Relaxed structures from a DFT study of the aqueous cleavage of the Si-O bond of Si(NH2)3-OSiH3 (a cluster model of silicon oxynitride) by H3PO4; 3 further explicit waters

They can include metastable forms and fragments. Learned potentials proposed many of the starting structures.

The reactants' complex (18 H, 3 N, 8 O, 1 P and 2 Si atoms, singlet), relaxed in B3LYP-D4 in a continuum of water:
32
pbc="F F F"
N 1.643 -0.711 0.242
Si 0.493 -1.451 -0.791
N -0.203 -0.006 -1.657
N -0.663 -2.28 0.098
O 1.051 -2.388 -1.983
Si 2.231 -3.063 -2.916
O 0.66 1.296 1.898
P -0.317 2.292 1.106
O -0.971 3.12 2.293
O 0.463 3.245 0.246
O -1.36 1.455 0.386
O -2.367 1.536 3.892
O -2.403 -0.442 1.985
O 1.696 2.069 -1.889
H 2.088 -1.331 0.922
H 0.994 0.544 1.325
H 0.527 0.678 -1.969
H -0.776 -0.258 -2.47
H -1.198 -1.822 0.839
H -1.164 -3.07 -0.304
H 3.559 -2.753 -2.336
H 2.132 -2.504 -4.284
H 2.021 -4.528 -2.952
H -2.068 0.226 1.328
H 1.272 2.559 -1.136
H -2.478 0.757 3.29
H -3.266 1.858 4.062
H -1.525 2.563 2.923
H -0.798 0.547 -0.987
H -3.294 -0.674 1.682
H 1.654 2.674 -2.644
H 2.365 -0.139 -0.201

The products' complex (18 H, 3 N, 8 O, 1 P and 2 Si atoms, singlet), relaxed in B3LYP-D4 in a continuum of water:
32
pbc="F F F"
N 1.582 1.087 -1.7
Si 0.128 0.51 -0.702
N -1.381 1.098 -1.164
N -0.056 -1.083 -1.733
O -2.395 -0.482 1.966
Si -3.626 0.576 1.642
O 0.428 1.777 0.539
P 0.861 0.74 1.679
O -0.149 0.623 2.785
O 2.297 0.876 2.082
O 0.649 -0.478 0.6
O 2.889 -2.148 -0.068
O 3.86 0.52 -0.101
O -1.883 -2.414 0.025
H 1.657 0.683 -2.64
H 2.488 0.891 -1.205
H -1.541 -0.09 2.322
H -2 0.656 -1.837
H -0.371 -0.94 -2.699
H -0.764 -1.676 -1.25
H -4.304 0.128 0.403
H -4.616 0.573 2.751
H -3.106 1.955 1.472
H 3.42 0.719 0.768
H 3.443 -1.349 -0.17
H 0.807 -1.636 -1.775
H 2.058 -1.776 0.283
H -2.755 -2.697 -0.289
H -1.768 1.947 -0.764
H 4.668 1.052 -0.13
H -2.069 -1.749 0.729
H 1.547 2.107 -1.82

An intermediate (18 H, 3 N, 8 O, 1 P and 2 Si atoms, singlet), relaxed in B3LYP-D4 in a continuum of water:
32
pbc="F F F"
N 1.664 -1.111 -1.03
Si 0.365 0.204 -0.432
N 1.556 0.767 0.951
N -0.857 1.605 0.171
O 0.976 1.284 -1.586
Si 0.655 1.717 -3.129
O -0.922 -0.526 -1.437
P -1.472 -1.508 -0.281
O -1.284 -2.96 -0.629
O -2.848 -1.117 0.193
O -0.337 -0.971 0.722
O -2.615 0.422 2.412
O 1.174 -3.822 0.129
O -0.042 0.945 3.372
H 1.647 -2.003 -0.506
H 1.473 -1.358 -2.006
H 2.297 0.089 1.157
H 1.041 0.9 1.846
H -1.537 1.809 -0.567
H -0.383 2.49 0.369
H -0.728 2.244 -3.264
H 0.814 0.567 -4.057
H 1.613 2.781 -3.517
H 1.479 -4.501 -0.49
H -3.398 0.982 2.52
H -1.405 1.356 1.006
H -2.796 -0.158 1.625
H -0.972 0.774 3.098
H 2.029 1.649 0.727
H 0.252 -3.598 -0.165
H -0.065 1.806 3.815
H 2.626 -0.76 -1.017

An intermediate (18 H, 3 N, 8 O, 1 P and 2 Si atoms, singlet), relaxed in B3LYP-D4 in a continuum of water:
32
pbc="F F F"
N 0.015 -0.203 -2.567
Si -0.185 0.503 -0.984
N 0.929 2.073 -1.601
N -1.408 1.639 -0.49
O 1.031 0.179 0.073
Si 2.086 -0.043 1.281
O -1.209 -0.867 -0.464
P -1.175 -2.163 0.375
O -0.206 -3.201 -0.312
O -2.527 -2.756 0.55
O -0.455 -1.86 1.749
O 1.689 -2.315 -1.878
O -1.569 -0.123 3.317
O -1.047 2.281 2.206
H 1.197 -1.527 -2.25
H -0.741 -0.811 -2.881
H 0.519 2.619 -2.365
H 1.851 1.762 -1.921
H -2.351 1.264 -0.396
H -1.453 2.551 -0.942
H 1.493 0.302 2.595
H 3.26 0.846 1.062
H 2.572 -1.443 1.307
H -2.534 -0.211 3.347
H 0.557 -2.857 -0.883
H -1.116 2.08 1.229
H 1.795 -2.928 -2.622
H -1.396 0.78 2.935
H 1.101 2.726 -0.83
H -0.925 -1.188 2.35
H -0.118 2.516 2.354
H 0.322 0.377 -3.345

An intermediate (18 H, 3 N, 8 O, 1 P and 2 Si atoms, singlet), relaxed in B3LYP-D4 in a continuum of water:
32
pbc="F F F"
N 1.115 -1.979 1.305
Si 0.192 -0.695 0.675
N -1.422 -1.778 0.702
N -0.611 0.548 1.581
O 1.796 0.387 0.612
Si 2.628 1.182 1.849
O 1.03 0.236 -3.153
P -0.209 0.249 -2.298
O -0.415 1.752 -1.804
O 0.097 -0.586 -0.981
O -1.473 -0.289 -2.913
O -3.419 -0.506 -1.08
O 3.077 0.106 -1.517
O -2.446 1.896 -0.121
H 0.735 -2.9 1.503
H 2.122 -1.944 1.423
H -2.204 -1.324 0.2
H -1.758 -2.007 1.644
H -1.264 0.253 2.306
H -0.112 1.373 1.904
H 2.806 0.254 2.985
H 1.832 2.357 2.266
H 3.925 1.591 1.271
H 2.343 0.277 -0.293
H -1.231 1.884 -1.227
H 2.366 0.174 -2.228
H -1.272 -2.673 0.225
H -4.263 -0.822 -1.434
H 3.676 0.855 -1.665
H -2.781 -0.479 -1.845
H -1.863 1.463 0.555
H -2.997 1.147 -0.446
